Relaxed point defects in Hg3BeTe4 (P-43m)

Each is one defect in a periodic cell, named by the atoms that it adds and removes. Nearby atoms may have rearranged, and its site needn't be the most stable one. Unless it was free, the lattice is the bulk crystal's, which may come from another functional.

Be in place of one Te atom (Be7Hg18Te23, charge +4), relaxed in r2SCAN+rVV10:
48
Lattice="-6.2962 -6.2962 6.2962 -6.2962 6.2962 6.2962 -6.2962 0 -12.5924" pbc="T T T"
Te -7.724 -1.364 -11.103
Hg -9.627 0.031 -9.094
Te -7.616 1.409 -7.762
Te -11.227 -1.622 -7.564
Hg -8.962 -2.813 -6.519
Be -6.158 0.083 -6.252
Be -12.545 0.032 -6.246
Hg -9.318 3.07 -6.244
Te -11.096 1.44 -4.872
Te -4.727 1.482 -4.866
Te -13.954 -1.417 -4.837
Te -7.55 -1.293 -4.773
Hg -3.128 -0.124 -3.24
Hg -9.379 0.067 -3.135
Hg -12.322 2.921 -2.912
Hg -12.788 -2.77 -2.774
Te -11.115 4.93 -1.469
Te -17.321 -1.458 -1.362
Te -4.8 -1.463 -1.444
Te -14.031 1.351 -1.382
Te -7.642 1.473 -1.447
Te -11.003 -1.323 -1.328
Be -6.226 0.007 -0.069
Hg -9.382 3.161 -0.058
Hg -9.33 -3.137 0.042
Be -12.475 0.075 0.07
Be -2.659 0.461 0.442
Te -13.935 -1.429 1.386
Te -7.709 -1.304 1.396
Te -4.724 1.379 1.413
Te -11.048 1.495 1.431
Te -7.635 4.843 1.378
Hg -6.074 -2.931 2.845
Hg -12.547 -3.191 3.092
Hg -12.477 3.122 3.114
Hg -9.432 0.027 3.174
Hg -6.387 3.298 3.282
Hg -15.298 -0.31 3.451
Te -11.165 -1.404 4.807
Te -7.722 -4.859 4.859
Te -7.64 1.395 4.853
Te -13.885 1.517 4.927
Be -6.591 5.929 5.933
Hg -9.369 3.106 6.248
Hg -9.491 -2.915 6.334
Be -12.501 0.037 6.312
Te -11.064 1.424 7.741
Hg -9.448 -0.022 9.436

Be in place of one Te atom (Be7Hg18Te23, charge -2), relaxed in r2SCAN+rVV10:
48
Lattice="-6.2962 -6.2962 6.2962 -6.2962 6.2962 6.2962 -6.2962 0 -12.5924" pbc="T T T"
Te -7.225 -0.884 -11.108
Hg -9.319 0.082 -9.155
Te -10.964 -1.496 -7.48
Te -7.615 1.569 -7.528
Hg -10.403 -4.764 -6.309
Be -12.532 0.065 -6.336
Be -6.386 -0.031 -6.107
Hg -9.395 3.188 -6.101
Te -7.933 -1.576 -5.029
Te -13.903 -1.358 -4.905
Te -11.219 1.51 -4.761
Te -4.877 1.483 -4.812
Be -11.832 -5.433 -4.548
Hg -12.197 -3.448 -3.496
Hg -6.496 -3.042 -3.194
Hg -9.409 -0.13 -3.187
Hg -3.098 0.027 -3.239
Hg -15.481 0.08 -3.179
Hg -12.412 3.362 -2.993
Te -11.28 -1.413 -1.499
Te -4.83 -1.395 -1.481
Te -7.681 1.431 -1.484
Te -14.098 1.625 -1.27
Te -11.046 4.982 -1.202
Hg -9.515 -3.134 -0.151
Be -12.652 0.004 0.016
Be -6.257 0.041 -0.018
Hg -9.518 2.963 -0.011
Te -7.76 -1.372 1.345
Te -7.752 4.821 1.348
Te -4.711 1.334 1.444
Te -11.219 1.391 1.528
Te -14.062 -1.298 1.573
Hg -16.144 0.484 2.911
Hg -6.161 3.195 2.937
Hg -12.572 -3.019 3.149
Hg -6.193 -2.754 3.186
Hg -9.407 0.003 3.198
Te -7.679 -4.738 4.65
Te -14.05 1.405 4.839
Te -7.601 1.547 4.79
Te -11.1 -1.413 4.967
Hg -9.728 2.824 6.001
Be -12.599 0.06 6.335
Hg -9.299 -3.157 6.37
Te -11.219 1.465 7.882
Te -10.998 -1.501 10.985
Be -12.405 0.137 12.14

Be in place of one Te atom (Be7Hg18Te23, charge -4), relaxed in r2SCAN+rVV10:
48
Lattice="-6.2962 -6.2962 6.2962 -6.2962 6.2962 6.2962 -6.2962 0 -12.5924" pbc="T T T"
Hg -9.371 0.039 -9.356
Te -11.125 -1.325 -7.667
Te -7.621 1.486 -7.717
Be -6.357 -0.056 -6.26
Hg -9.305 3.134 -6.233
Hg -9.877 -3.593 -5.903
Be -11.434 -5.078 -5.103
Te -7.817 -1.508 -4.936
Te -4.869 1.418 -4.897
Te -11.156 1.475 -4.869
Te -13.949 -1.336 -4.841
Te -13.985 4.881 -4.84
Hg -12.1 -3.5 -3.569
Hg -9.46 -0.109 -3.156
Hg -6.449 -3.125 -3.106
Hg -15.615 0.043 -3.078
Hg -3.138 0.075 -3.138
Hg -12.507 3.169 -3.048
Te -11.241 -1.47 -1.469
Te -7.732 1.445 -1.458
Te -4.864 -1.453 -1.432
Te -17.387 -1.43 -1.403
Te -11.098 4.918 -1.365
Te -13.968 1.505 -1.341
Hg -9.443 -3.165 -0.152
Be -12.565 -0.024 -0.004
Be -6.289 0.015 -0.034
Hg -9.508 3.109 0.014
Te -7.73 -1.433 1.395
Te -4.796 1.41 1.376
Te -7.727 4.836 1.444
Te -14.024 -1.338 1.512
Te -11.185 1.414 1.498
Hg -16.239 0.403 2.729
Hg -12.59 -3.12 3.073
Hg -6.115 3.193 3.119
Hg -6.216 -3.029 3.224
Hg -9.418 -0.01 3.171
Te -14.085 1.298 4.81
Te -7.76 1.567 4.811
Te -7.701 -4.863 4.856
Te -11.147 -1.442 4.901
Be -6.358 0.112 6.225
Be -12.621 0.022 6.315
Be -6.297 6.269 6.27
Hg -9.319 -3.078 6.357
Hg -9.464 3.163 6.472
Te -11.204 1.404 7.812

Be in place of one Te atom (Be7Hg18Te23, charge +3, atomic moments summing to 0.6 μB), loosely relaxed in r2SCAN+rVV10:
48
Lattice="-6.2962 -6.2962 6.2962 -6.2962 6.2962 6.2962 -6.2962 0 -12.5924" pbc="T T T"
Te -7.582 -1.292 -11.134
Hg -9.59 0.159 -9.154
Te -11.227 -1.519 -7.636
Te -7.647 1.424 -7.615
Hg -9.006 -2.727 -6.527
Be -12.559 0.082 -6.275
Be -6.176 0.079 -6.174
Hg -9.403 3.137 -6.178
Be -13.509 -5.209 -5.221
Te -13.949 -1.34 -4.845
Te -11.074 1.396 -4.823
Te -7.586 -1.29 -4.691
Hg -12.664 -3.67 -3.642
Hg -3.203 -0.114 -3.154
Hg -6.336 3.062 -3.185
Hg -15.679 0.077 -3.108
Hg -12.387 3.132 -3.119
Hg -9.521 -0.09 -2.936
Te -11.41 -1.639 -1.634
Te -4.902 -1.438 -1.438
Te -7.741 1.441 -1.394
Te -13.984 1.481 -1.417
Te -11.135 4.939 -1.405
Hg -9.521 -2.912 -0.059
Be -12.523 -0.022 -0.064
Be -6.293 0.006 0.008
Hg -9.397 3.216 0.03
Te -14.001 -1.385 1.418
Te -11.064 1.383 1.361
Te -4.751 1.388 1.393
Te -11.01 -4.766 1.456
Te -7.736 -1.378 1.469
Te -7.668 4.918 1.473
Hg -6.306 3.031 3.013
Hg -6.258 -3.129 3.055
Hg -12.511 3.011 3.068
Hg -9.434 0.023 3.228
Hg -15.312 -0.254 3.535
Te -4.713 4.682 4.707
Te -11.268 -1.374 4.813
Te -7.693 1.491 4.896
Te -7.626 -4.851 4.996
Te -13.945 1.603 5.016
Be -6.553 5.721 5.694
Hg -9.466 3.195 6.211
Be -12.539 0.087 6.351
Hg -9.627 -2.816 6.489
Te -11.062 1.467 7.768

Be in place of one Te atom (Be7Hg18Te23, charge -1, atomic moments summing to 0.6 μB), relaxed in r2SCAN+rVV10:
48
Lattice="-6.2962 -6.2962 6.2962 -6.2962 6.2962 6.2962 -6.2962 0 -12.5924" pbc="T T T"
Te -7.228 -0.832 -11.108
Hg -9.382 0.116 -9.143
Te -7.633 1.601 -7.559
Te -10.931 -1.549 -7.484
Hg -10.422 -4.721 -6.345
Be -12.507 -0.026 -6.303
Be -6.391 0.012 -6.124
Hg -9.457 3.2 -6.125
Te -7.918 -1.565 -5.049
Te -13.81 -1.54 -4.87
Te -11.212 1.475 -4.76
Te -4.919 1.527 -4.796
Be -11.826 -5.431 -4.558
Hg -12.049 -3.476 -3.291
Hg -3.133 0.029 -3.263
Hg -6.461 -3.005 -3.202
Hg -9.366 -0.123 -3.185
Hg -15.429 -0.017 -3.228
Hg -12.438 3.351 -3.057
Te -4.812 -1.4 -1.473
Te -7.675 1.449 -1.49
Te -11.228 -1.391 -1.446
Te -14.124 1.62 -1.337
Te -11.089 4.998 -1.253
Hg -9.484 -3.131 -0.064
Be -12.702 0.047 -0.005
Be -6.254 0.043 -0.02
Hg -9.497 3.011 -0.031
Te -7.732 -1.361 1.368
Te -4.723 1.345 1.44
Te -7.756 4.821 1.358
Te -11.231 1.43 1.487
Te -14.173 -1.223 1.551
Hg -6.215 3.15 2.972
Hg -12.643 -2.941 3.143
Hg -16.142 0.558 3.052
Hg -6.174 -2.788 3.171
Hg -9.436 0.031 3.16
Te -7.676 -4.753 4.623
Te -7.602 1.469 4.831
Te -14.023 1.449 4.86
Te -11.096 -1.408 4.951
Hg -9.728 2.798 5.987
Hg -9.315 -3.187 6.324
Be -12.585 0.039 6.339
Te -11.179 1.416 7.879
Te -11.011 -1.504 10.958
Be -12.414 0.112 12.125

Be in place of one Te atom (Be7Hg18Te23, charge -3, atomic moments summing to 0.6 μB), loosely relaxed in r2SCAN+rVV10:
48
Lattice="-6.2962 -6.2962 6.2962 -6.2962 6.2962 6.2962 -6.2962 0 -12.5924" pbc="T T T"
Te -7.688 -1.355 -11.15
Hg -9.39 0.026 -9.298
Te -11.081 -1.418 -7.602
Te -7.708 1.482 -7.588
Hg -10.044 -4.081 -6.359
Be -6.372 -0.083 -6.199
Hg -9.375 3.221 -6.154
Te -7.889 -1.62 -5.025
Be -11.393 -5.175 -4.903
Te -13.931 -1.388 -4.836
Te -4.88 1.424 -4.847
Te -11.144 1.469 -4.822
Hg -12.409 -3.689 -3.539
Hg -6.425 -3.076 -3.181
Hg -9.418 -0.19 -3.185
Hg -15.571 0.042 -3.105
Hg -3.144 0.017 -3.149
Hg -12.43 3.293 -3.09
Te -11.271 -1.536 -1.544
Te -7.745 1.428 -1.475
Te -17.393 -1.404 -1.437
Te -4.865 -1.437 -1.424
Te -13.867 1.509 -1.423
Te -11.06 5.033 -1.4
Hg -9.495 -3.136 -0.116
Hg -9.53 3.133 -0.064
Be -12.524 -0.054 -0.03
Be -6.288 0.042 -0.017
Te -7.751 -1.4 1.402
Te -4.791 1.419 1.429
Te -7.727 4.837 1.427
Te -14.034 -1.274 1.521
Te -11.158 1.419 1.472
Hg -15.992 0.741 2.888
Hg -12.642 -3.093 3.085
Hg -6.186 3.181 3.122
Hg -6.232 -2.973 3.19
Hg -9.414 0.038 3.195
Te -7.714 -4.815 4.819
Te -11.149 -1.425 4.898
Te -13.978 1.413 4.91
Te -7.712 1.532 4.868
Hg -9.355 -3.078 6.346
Be -6.301 0.069 6.278
Be -12.562 0.022 6.362
Hg -9.446 3.177 6.428
Te -11.148 1.443 7.838
Be -12.61 0.013 12.497

Te in place of one Hg atom (Be12Hg35Te49, charge +2), relaxed in r2SCAN+rVV10:
96
Lattice="6.2962 12.5924 6.2962 6.2962 6.2962 -12.5924 -6.2962 12.5924 -6.2962" pbc="T T T"
Hg 3.209 18.846 -15.674
Te 1.433 17.43 -14.041
Te 4.886 26.613 -13.971
Hg -3.122 15.718 -12.595
Hg 3.19 15.735 -12.605
Be 6.304 25.121 -12.583
Be 0.065 18.814 -12.547
Hg 3.223 21.945 -12.496
Te 4.771 11.239 -11.229
Te 1.422 14.033 -11.2
Te 7.714 14.055 -11.171
Te -1.429 17.442 -11.155
Te 4.849 17.47 -11.154
Te 1.408 20.316 -11.141
Te 4.845 23.763 -11.13
Te 6.3 9.401 -9.425
Hg 3.074 12.737 -9.366
Hg 0.004 15.721 -9.424
Hg 6.287 15.781 -9.439
Hg 3.159 18.935 -9.423
Hg 0.001 22.038 -9.395
Hg 6.296 22.029 -9.443
Hg 3.12 25.251 -9.44
Hg 6.288 28.293 -9.445
Te 1.378 11.174 -7.75
Te 7.744 23.766 -7.756
Te 7.833 11.232 -7.657
Te -1.441 13.991 -7.721
Te 4.892 14.033 -7.709
Te 1.447 17.452 -7.737
Te 7.739 17.469 -7.734
Te 4.891 20.31 -7.709
Te 1.452 23.754 -7.729
Te 4.885 26.587 -7.712
Te 4.749 7.636 -7.595
Hg -3.055 15.854 -6.412
Hg 9.389 21.956 -6.402
Be -0.016 12.57 -6.27
Be 6.229 12.57 -6.258
Hg 3.146 15.747 -6.288
Hg 9.406 15.726 -6.3
Be 6.295 18.849 -6.287
Be 12.534 18.818 -6.312
Be 0.027 18.853 -6.285
Hg 3.157 22.021 -6.312
Be 6.304 25.132 -6.285
Hg 3.047 9.563 -6.196
Te -4.753 13.939 -4.984
Te 1.418 7.714 -4.876
Te -1.457 11.129 -4.87
Te 1.417 14.021 -4.882
Te 7.686 14.006 -4.886
Te 4.853 17.456 -4.851
Te 1.427 20.324 -4.876
Te 7.679 20.333 -4.872
Te 4.83 23.763 -4.863
Te 4.85 11.16 -4.81
Te 11.144 17.428 -4.85
Te -1.399 17.458 -4.837
Hg -3.128 6.361 -3.157
Hg 3.187 6.36 -3.167
Hg 3.149 18.945 -3.155
Hg 9.373 18.853 -3.221
Hg -0.021 22.019 -3.156
Hg 6.214 22.037 -3.152
Hg 3.109 25.221 -3.162
Hg 0.004 9.44 -3.15
Hg 3.114 12.658 -3.12
Hg 0.059 15.746 -3.13
Hg 6.265 15.749 -3.133
Te 1.442 4.87 -1.488
Te -1.39 7.689 -1.395
Te 4.889 7.707 -1.4
Te 1.432 11.146 -1.434
Te -1.379 14.013 -1.421
Te 4.89 14 -1.416
Te 7.747 17.438 -1.431
Te 1.466 17.463 -1.433
Te 4.872 20.305 -1.41
Te 1.414 23.755 -1.439
Be 0.088 6.277 -0.013
Hg 3.179 9.457 -0.016
Be 6.31 12.549 0.007
Be 0.016 12.553 0.015
Hg 3.173 15.728 -0.017
Be 6.305 18.855 -0.008
Hg 3.116 22.022 -0.032
Te 4.859 11.168 1.444
Te 1.421 14.035 1.406
Te 7.71 14.027 1.405
Te 4.855 17.47 1.424
Te 1.413 20.303 1.413
Hg 3.227 6.452 3.075
Hg 3.127 12.638 3.125
Hg 6.276 15.741 3.109
Te 4.891 14.006 4.851

Hg in place of one Te atom (Be12Hg37Te47, charge +2), relaxed in r2SCAN+rVV10:
96
Lattice="6.2962 12.5924 6.2962 6.2962 6.2962 -12.5924 -6.2962 12.5924 -6.2962" pbc="T T T"
Hg 1.296 20.299 -17.575
Hg 3.167 12.643 -15.712
Te 1.366 17.434 -14.095
Hg 3.134 15.753 -12.606
Be 0.019 18.872 -12.596
Be 6.317 18.886 -12.568
Hg 3.141 22.024 -12.511
Te 4.832 11.112 -11.208
Te 1.412 14.039 -11.162
Te 7.696 14.036 -11.19
Te -1.45 17.478 -11.167
Te 4.83 17.486 -11.17
Te 1.396 20.315 -11.166
Te 7.706 26.551 -11.18
Te 4.847 23.754 -11.128
Hg 3.159 12.661 -9.453
Hg 6.246 15.759 -9.471
Hg 9.386 18.85 -9.498
Hg 6.242 28.251 -9.524
Hg -0.039 9.483 -9.43
Hg 9.433 12.762 -9.443
Hg -0.038 15.754 -9.43
Hg 3.121 18.928 -9.434
Hg 6.288 22.042 -9.423
Hg 3.131 25.247 -9.438
Hg 6.126 9.691 -9.236
Te 4.891 7.686 -7.781
Te 1.433 23.738 -7.756
Te 1.427 11.181 -7.742
Te 7.825 11.213 -7.691
Te -1.48 13.986 -7.708
Te 4.908 14.002 -7.722
Te 1.427 17.447 -7.725
Te 7.713 17.44 -7.742
Te 4.872 20.297 -7.727
Te 7.743 23.759 -7.734
Te 4.882 26.599 -7.707
Hg -2.94 15.975 -6.46
Be 12.352 18.607 -6.531
Hg 3.168 3.173 -6.336
Hg 3.161 9.442 -6.34
Be -0.01 12.575 -6.279
Be 6.321 12.558 -6.271
Hg 3.163 15.721 -6.337
Hg 9.406 15.704 -6.336
Be 6.269 18.829 -6.298
Be 0.02 18.853 -6.264
Hg 3.171 22.046 -6.345
Hg 9.392 21.961 -6.335
Be 6.314 25.147 -6.283
Te 1.431 7.738 -4.88
Te -1.508 11.136 -4.932
Te 4.854 11.149 -4.872
Te 1.419 14.017 -4.898
Te 7.701 14.04 -4.851
Te 4.828 17.441 -4.865
Te 11.109 17.454 -4.856
Te 1.446 20.335 -4.889
Te 7.641 20.33 -4.891
Te 4.84 23.768 -4.867
Te -1.405 17.51 -4.763
Hg -0.003 9.469 -3.169
Hg 3.148 12.629 -3.17
Hg 0.086 15.742 -3.158
Hg 3.151 18.951 -3.157
Hg 9.355 18.967 -3.192
Hg -0.031 22.01 -3.188
Hg 3.098 25.263 -3.226
Hg 3.139 6.36 -3.131
Hg 6.255 9.44 -3.134
Hg 6.251 15.762 -3.129
Hg -2.864 12.351 -2.864
Te 1.387 4.812 -1.457
Te 1.425 11.186 -1.454
Te 1.442 23.749 -1.471
Te -1.399 7.729 -1.41
Te 4.878 7.702 -1.395
Te 4.872 13.998 -1.433
Te -1.36 14.098 -1.367
Te 1.469 17.455 -1.441
Te 7.727 17.469 -1.445
Te -1.39 20.324 -1.397
Te 4.895 20.304 -1.42
Hg 3.074 21.94 -0.056
Be 0.014 6.246 0.016
Hg 3.128 9.449 -0.048
Be 6.29 12.533 -0.023
Hg 3.178 15.732 -0.009
Be -0.004 18.8 -0.002
Be 6.306 18.851 0.023
Te 7.702 14.031 1.346
Te 4.845 11.144 1.418
Te 1.424 14.054 1.425
Te 4.85 17.466 1.447
Hg 6.266 15.678 3.087
Te 4.849 13.978 4.838

One interstitial Be atom (Be13Hg36Te48, charge +2), relaxed in r2SCAN+rVV10:
97
Lattice="6.2962 12.5924 6.2962 6.2962 6.2962 -12.5924 -6.2962 12.5924 -6.2962" pbc="T T T"
Hg 3.133 12.634 -15.744
Hg 3.136 18.94 -15.516
Te 1.397 17.403 -13.994
Te 4.824 13.979 -13.949
Te 4.917 26.656 -13.943
Be 0.01 18.847 -12.576
Be 6.287 18.829 -12.564
Hg 3.11 15.717 -12.517
Hg 3.163 21.99 -12.536
Te 4.857 11.114 -11.188
Te -1.534 17.524 -11.187
Te 1.402 20.304 -11.156
Te 1.413 13.953 -11.113
Te 4.829 17.452 -11.137
Te 4.852 23.758 -11.144
Te 7.659 26.599 -11.123
Hg 0.12 15.915 -9.634
Hg 6.29 15.742 -9.463
Hg 0.087 9.47 -9.447
Hg 3.223 12.599 -9.414
Hg 3.099 18.906 -9.413
Hg 9.407 18.992 -9.391
Hg -0.009 22.026 -9.414
Hg 6.28 22.031 -9.447
Hg 3.147 25.239 -9.448
Hg 6.194 28.339 -9.421
Hg 6.172 9.641 -9.246
Te 4.896 7.67 -7.765
Te 1.457 11.17 -7.724
Te 7.848 11.211 -7.691
Te -1.518 13.976 -7.679
Te 4.938 13.995 -7.709
Te 1.433 17.393 -7.696
Te 7.716 17.456 -7.743
Te 4.88 20.278 -7.737
Te 7.742 23.737 -7.736
Te 1.448 23.756 -7.745
Te 4.881 26.575 -7.686
Hg 3.235 9.46 -6.359
Hg 3.179 22.037 -6.377
Hg 9.439 21.98 -6.359
Be -6.238 12.541 -6.27
Be -0.024 12.53 -6.287
Be -3.153 12.581 -6.297
Be 6.354 12.554 -6.269
Hg 3.184 15.653 -6.29
Hg 9.416 15.785 -6.275
Hg -3.134 15.952 -6.298
Be 0.002 18.837 -6.29
Be 6.274 18.823 -6.293
Be 6.305 25.114 -6.278
Te 1.401 7.79 -4.938
Te -1.557 11.178 -4.887
Te 4.895 11.155 -4.86
Te -4.764 13.998 -4.887
Te 1.389 13.998 -4.895
Te 7.726 14.051 -4.852
Te 4.832 17.431 -4.865
Te 11.164 17.473 -4.859
Te 1.477 20.288 -4.934
Te 7.694 20.31 -4.909
Te 4.879 23.705 -4.872
Te -1.402 17.497 -4.793
Hg 3.143 25.258 -3.355
Hg -0.155 21.869 -3.323
Hg 3.18 12.668 -3.217
Hg 0.057 15.741 -3.151
Hg 3.156 18.92 -3.152
Hg 9.399 18.922 -3.201
Hg 3.105 6.472 -3.146
Hg 6.275 15.758 -3.125
Hg 0.123 9.295 -2.979
Te 1.408 4.905 -1.487
Te 1.442 11.21 -1.475
Te 4.948 20.277 -1.474
Te 4.877 7.728 -1.386
Te -1.356 14.048 -1.38
Te 4.88 13.991 -1.424
Te 1.469 17.456 -1.437
Te 7.741 17.468 -1.44
Te 1.555 23.772 -1.403
Be 0.023 6.256 0.023
Hg 3.155 9.513 -0.008
Be 6.316 12.541 -0.003
Hg 3.159 15.706 -0.019
Hg 9.439 15.715 -0.042
Be 0.034 18.822 0.014
Be 6.29 18.833 0.016
Hg 3.162 21.79 -0.015
Te 1.433 7.747 1.403
Te 1.417 14.016 1.415
Te 7.65 14.074 1.391
Te 4.825 17.463 1.434
Te 4.851 11.217 1.479
Hg 3.185 6.462 3.159
Hg 6.219 15.76 3.169
Te 4.926 13.985 4.899

One Be vacancy (Be11Hg36Te48, charge -2), relaxed in r2SCAN+rVV10:
95
Lattice="6.2962 12.5924 6.2962 6.2962 6.2962 -12.5924 -6.2962 12.5924 -6.2962" pbc="T T T"
Hg 3.115 12.667 -15.77
Te 1.43 17.433 -14.073
Hg 3.114 15.718 -12.651
Be 6.301 12.491 -12.585
Be -0.005 18.802 -12.606
Be 6.303 18.775 -12.581
Hg 3.148 21.997 -12.603
Be 6.303 25.129 -12.582
Te 4.859 11.088 -11.166
Te 1.419 13.99 -11.175
Te 4.847 17.392 -11.158
Te 1.408 20.277 -11.182
Te 7.694 20.279 -11.188
Te 4.846 23.723 -11.15
Te -1.453 17.414 -11.147
Hg 6.447 9.374 -9.491
Hg 3.165 12.568 -9.484
Hg 3.149 18.892 -9.467
Hg 6.141 28.329 -9.46
Hg 9.466 12.668 -9.418
Hg -0.064 15.658 -9.428
Hg 6.329 15.731 -9.41
Hg 9.475 19.064 -9.407
Hg 6.282 22.006 -9.438
Hg 3.139 25.194 -9.423
Te 4.895 7.663 -7.755
Te 1.435 17.399 -7.77
Te 7.74 23.731 -7.751
Te 1.449 11.118 -7.743
Te 7.739 11.144 -7.728
Te -1.456 13.956 -7.705
Te 4.879 13.963 -7.722
Te 7.784 17.423 -7.731
Te 4.892 20.246 -7.721
Te 1.43 23.697 -7.728
Te 4.887 26.545 -7.684
Hg 9.498 21.956 -6.464
Hg 3.163 9.349 -6.361
Be -0.016 12.506 -6.3
Be 6.268 12.502 -6.277
Hg 3.147 15.69 -6.321
Be 0.016 18.799 -6.321
Be 6.334 18.798 -6.289
Hg 3.172 21.987 -6.303
Be 6.32 25.099 -6.274
Hg 3.13 28.24 -6.25
Hg -3.19 15.66 -6.155
Hg 9.472 15.725 -6.147
Te 1.415 7.693 -4.873
Te -1.485 11.135 -4.873
Te 4.814 11.104 -4.864
Te -4.946 13.915 -4.949
Te 1.408 13.981 -4.887
Te 7.686 13.96 -4.864
Te -1.441 17.441 -4.859
Te 4.86 17.402 -4.866
Te 11.2 17.466 -4.907
Te 1.427 20.257 -4.903
Te 7.761 20.262 -4.898
Te 4.881 23.694 -4.856
Hg -0.057 9.434 -3.182
Hg 6.273 9.406 -3.154
Hg -3.183 12.764 -3.187
Hg -0.007 15.714 -3.152
Hg 9.474 18.742 -3.183
Hg 3.164 18.897 -3.153
Hg 6.348 21.959 -3.172
Hg 3.103 6.271 -3.126
Hg 3.121 12.597 -3.142
Hg 6.292 15.705 -3.123
Hg 0.143 22.033 -3.126
Hg 3.108 25.039 -3.12
Te 1.425 4.788 -1.433
Te -1.411 7.681 -1.416
Te 4.877 7.668 -1.424
Te 1.434 11.097 -1.443
Te -1.394 13.969 -1.401
Te 4.877 13.952 -1.408
Te 1.445 17.426 -1.441
Te 7.741 17.399 -1.406
Te 4.919 20.249 -1.421
Te -1.399 20.31 -1.401
Te 1.392 23.761 -1.39
Hg 3.135 22.019 -0.168
Hg 3.187 9.423 0.028
Be 6.301 12.502 0.04
Hg 3.154 15.698 -0.01
Be 6.316 18.804 0.026
Te 1.412 7.696 1.413
Te 4.835 17.436 1.441
Te 1.403 20.326 1.403
Te 4.852 11.129 1.482
Te 7.691 13.968 1.465
Hg 6.121 15.667 3.199
Te 4.959 13.89 4.956

One Hg vacancy (Be12Hg35Te48, charge -2), relaxed in r2SCAN+rVV10:
95
Lattice="6.2962 12.5924 6.2962 6.2962 6.2962 -12.5924 -6.2962 12.5924 -6.2962" pbc="T T T"
Te 1.148 20.449 -17.349
Hg 3.122 12.649 -15.737
Hg -0.001 15.794 -15.738
Te 4.88 13.991 -13.995
Te 1.455 17.482 -14.03
Te 4.803 20.299 -14.002
Te 4.854 26.554 -14.026
Hg 3.022 22.17 -12.755
Hg 3.125 15.722 -12.615
Be 6.263 18.849 -12.595
Be -0.06 18.862 -12.601
Hg 3.293 9.57 -12.464
Be 6.259 12.515 -12.541
Te 1.424 20.32 -11.202
Te 7.691 20.325 -11.191
Te 4.827 23.723 -11.188
Te 7.701 26.616 -11.179
Te 1.433 13.988 -11.142
Te -1.461 17.441 -11.142
Te 4.836 17.447 -11.141
Te 5.134 10.999 -10.981
Hg 3.277 12.512 -9.587
Hg 3.174 25.246 -9.452
Hg 0.11 9.436 -9.438
Hg -3.137 12.645 -9.446
Hg -0.018 15.721 -9.43
Hg 6.275 15.702 -9.439
Hg 3.134 18.979 -9.442
Hg 9.427 18.98 -9.44
Hg 6.28 22.058 -9.435
Hg 3.274 6.506 -9.339
Hg 9.292 12.516 -9.31
Te 7.447 11.012 -7.901
Te 5.156 7.851 -7.836
Te 1.446 23.744 -7.751
Te 1.518 11.161 -7.732
Te -1.432 14.011 -7.677
Te 4.857 13.992 -7.708
Te 7.736 17.444 -7.745
Te 1.426 17.462 -7.731
Te 4.899 20.299 -7.692
Te 11.174 20.291 -7.689
Te 7.764 23.722 -7.703
Te 4.91 26.602 -7.71
Hg 3.279 9.314 -6.434
Hg -3.11 9.426 -6.3
Be 0.023 12.528 -6.305
Be 6.344 12.52 -6.321
Be -6.218 12.56 -6.272
Hg 3.148 15.73 -6.314
Hg 9.477 15.731 -6.302
Be -0.036 18.829 -6.274
Be 6.335 18.842 -6.265
Hg 3.155 22.034 -6.292
Be 6.316 25.135 -6.279
Hg -3.269 15.602 -6.181
Te 1.425 7.756 -4.918
Te 4.825 11.175 -4.871
Te 1.387 14.04 -4.873
Te 7.725 14.009 -4.894
Te -1.536 17.461 -4.856
Te 11.142 17.476 -4.865
Te 1.393 20.315 -4.879
Te 7.788 20.316 -4.891
Te -1.46 11.187 -4.84
Te 4.851 17.459 -4.846
Te 4.874 23.732 -4.833
Hg -3.263 12.784 -3.28
Hg 3.114 6.362 -3.162
Hg 6.283 9.447 -3.198
Hg 3.143 12.671 -3.161
Hg -0.134 15.733 -3.151
Hg 6.331 15.749 -3.152
Hg -0.012 3.148 -3.087
Hg -0.029 9.436 -3.149
Hg 3.135 18.961 -3.133
Hg -0.046 22.029 -3.129
Te 1.429 11.172 -1.45
Te 1.419 17.436 -1.469
Te 7.781 17.489 -1.467
Te 1.46 23.728 -1.45
Te 1.46 4.872 -1.422
Te 4.885 7.721 -1.429
Te 4.902 14.018 -1.416
Te 4.914 20.302 -1.423
Hg 3.137 9.432 -0.014
Be 6.312 12.541 0.011
Hg 3.148 15.747 -0.022
Hg 9.438 15.724 -0.017
Be 0.003 18.838 0.004
Be 6.316 18.829 0.013
Te 1.426 7.716 1.418
Te 4.836 11.166 1.44
Te 7.705 14.024 1.428
Te 4.854 17.448 1.451
